Relaxed crystal structures

LiNbO3 (R-3), relaxed in PBE:
{"group": "R-3", "cell": {"a": 5.246, "c": 14.45}, "sites": [["Li", "6c", 0, 0, 0.1425], ["Nb", "6c", 0, 0, 0.3557], ["O", "18f", 0.0305, 0.3187, 0.2561]]}

LaNbO4 (I41/a), relaxed in PBE:
{"group": "I4_1/a", "origin": 2, "cell": {"a": 5.432, "c": 11.74}, "sites": [["La", "4a", 0, 0.25, 0.125], ["Nb", "4b", 0, 0.25, 0.625], ["O", "16f", 0.1581, 0.0043, 0.71]]}

ScNbO4 (P2/c), relaxed in PBE:
{"group": "P2/c", "cell": {"a": 4.842, "b": 5.752, "c": 5.125, "beta": 91}, "sites": [["Sc", "2f", 0.5, 0.6811, 0.25], ["Nb", "2e", 0, 0.1823, 0.25], ["O", "4g", 0.2178, 0.8918, 0.4363], ["O", "4g", 0.2642, 0.383, 0.4064]]}

LuNbO4 (C2/c), relaxed in PBE:
{"group": "I2/c", "cell": {"a": 5.251, "b": 10.971, "c": 5.094, "beta": 93.64}, "sites": [["Lu", "4e", 0, 0.6278, 0.25], ["Nb", "4e", 0, 0.1102, 0.25], ["O", "8f", 0.2517, 0.0334, 0.0475], ["O", "8f", 0.1637, 0.2106, 0.5027]]}

LaHfNbO6 (P312), relaxed in PBE:
{"group": "P312", "cell": {"a": 5.418, "c": 5.156}, "sites": [["La", "1a", 0, 0, 0], ["Hf", "1d", "1/3", "2/3", 0.5], ["Nb", "1f", "2/3", "1/3", 0.5], ["O", "6l", 0.3726, 0.0119, 0.2851]]}

YHfNbO6 (P312), relaxed in PBE:
{"group": "P312", "cell": {"a": 5.364, "c": 4.845}, "sites": [["Y", "1a", 0, 0, 0], ["Hf", "1d", "1/3", "2/3", 0.5], ["Nb", "1f", "2/3", "1/3", 0.5], ["O", "6l", 0.3604, 0.0122, 0.2751]]}

LaTiNbO6 (C2), relaxed in PBE:
{"group": "C2", "cell": {"a": 11.269, "b": 8.925, "c": 5.293, "beta": 114.75}, "sites": [["La", "2a", 0, 0.197, 0], ["La", "2b", 0, 0.819, 0.5], ["Nb", "4c", 0.2691, 0.0879, 0.7998], ["Ti", "4c", 0.2643, 0.924, 0.2937], ["O", "4c", 0.1463, 0.2646, 0.7814], ["O", "4c", 0.1412, 0.7522, 0.2765], ["O", "4c", 0.1406, 0.0476, 0.3985], ["O", "4c", 0.1403, 0.9663, 0.8996], ["O", "4c", 0.1418, 0.4251, 0.2973], ["O", "4c", 0.1415, 0.5851, 0.792]]}

LaHfNbO6 (C2), relaxed in PBE:
{"group": "C2", "cell": {"a": 11.312, "b": 9.202, "c": 5.457, "beta": 115.51}, "sites": [["La", "2a", 0, 0.193, 0], ["La", "2b", 0, 0.8151, 0.5], ["Nb", "4c", 0.2678, 0.0845, 0.8008], ["Hf", "4c", 0.2688, 0.9197, 0.3006], ["O", "4c", 0.1411, 0.2478, 0.7827], ["O", "4c", 0.1445, 0.7432, 0.2897], ["O", "4c", 0.1396, 0.0459, 0.396], ["O", "4c", 0.1425, 0.9569, 0.8885], ["O", "4c", 0.1379, 0.4245, 0.277], ["O", "4c", 0.1369, 0.5875, 0.8035]]}

YHfNbO6 (Cc), relaxed in PBE:
{"group": "Cc", "cell": {"a": 15.402, "b": 5.456, "c": 5.218, "beta": 92.4}, "sites": [["Nb", "4a", 0, 0.1965, 0.25], ["Y", "4a", 0.1694, 0.7405, 0.2081], ["Hf", "4a", 0.3241, 0.2348, 0.2349], ["O", "4a", 0.0759, 0.9351, 0.4848], ["O", "4a", 0.0842, 0.4191, 0.361], ["O", "4a", 0.2637, 0.5085, 0.9682], ["O", "4a", 0.2543, 1.0167, 0.9711], ["O", "4a", 0.9347, 0.8691, 0.07], ["O", "4a", 0.9111, 0.3658, 0.0657]]}

YHfNbO6 (Pc), relaxed in PBE:
{"group": "Pc", "cell": {"a": 8.21, "b": 5.502, "c": 5.225, "beta": 110.87}, "sites": [["Nb", "2a", 0, 0.1977, 0.25], ["Y", "2a", 0.3385, 0.7514, 0.3753], ["Hf", "2a", 0.6503, 0.7347, 0.0671], ["O", "2a", 0.1538, 0.9357, 0.5627], ["O", "2a", 0.1656, 0.4175, 0.4466], ["O", "2a", 0.511, 0.4702, 0.2347], ["O", "2a", 0.52, 0.9755, 0.2168], ["O", "2a", 0.8652, 0.8737, -0.0042], ["O", "2a", 0.8251, 0.3671, 0.9734]]}

YHfNbO6 (P-1), relaxed in PBE:
{"group": "P-1", "cell": {"a": 8.24, "b": 5.441, "c": 5.225, "alpha": 86.74, "beta": 110.62, "gamma": 89.99}, "sites": [["Nb", "2i", 0.0085, 0.2005, 0.2543], ["Y", "2i", 0.3348, 0.7414, 0.3849], ["Hf", "2i", 0.3574, 0.2573, 0.9282], ["O", "2i", 0.1185, 0.8684, 0.5038], ["O", "2i", 0.159, 0.0675, 0.0358], ["O", "2i", 0.1942, 0.3581, 0.5026], ["O", "2i", 0.1605, 0.5702, 0.9643], ["O", "2i", 0.4965, 0.4746, 0.2354], ["O", "2i", 0.5166, 0.9846, 0.2458]]}

LuHfNbO6 (Pc), relaxed in PBE:
{"group": "Pc", "cell": {"a": 8.159, "b": 5.462, "c": 5.19, "beta": 110.76}, "sites": [["Nb", "2a", 0, 0.2001, 0.25], ["Lu", "2a", 0.3374, 0.7507, 0.3765], ["Hf", "2a", 0.6473, 0.7356, 0.065], ["O", "2a", 0.1548, 0.9331, 0.5614], ["O", "2a", 0.1666, 0.4192, 0.4538], ["O", "2a", 0.5063, 0.4693, 0.2309], ["O", "2a", 0.5166, 0.9759, 0.2219], ["O", "2a", 0.8645, 0.8759, 0.9961], ["O", "2a", 0.8221, 0.3708, 0.975]]}
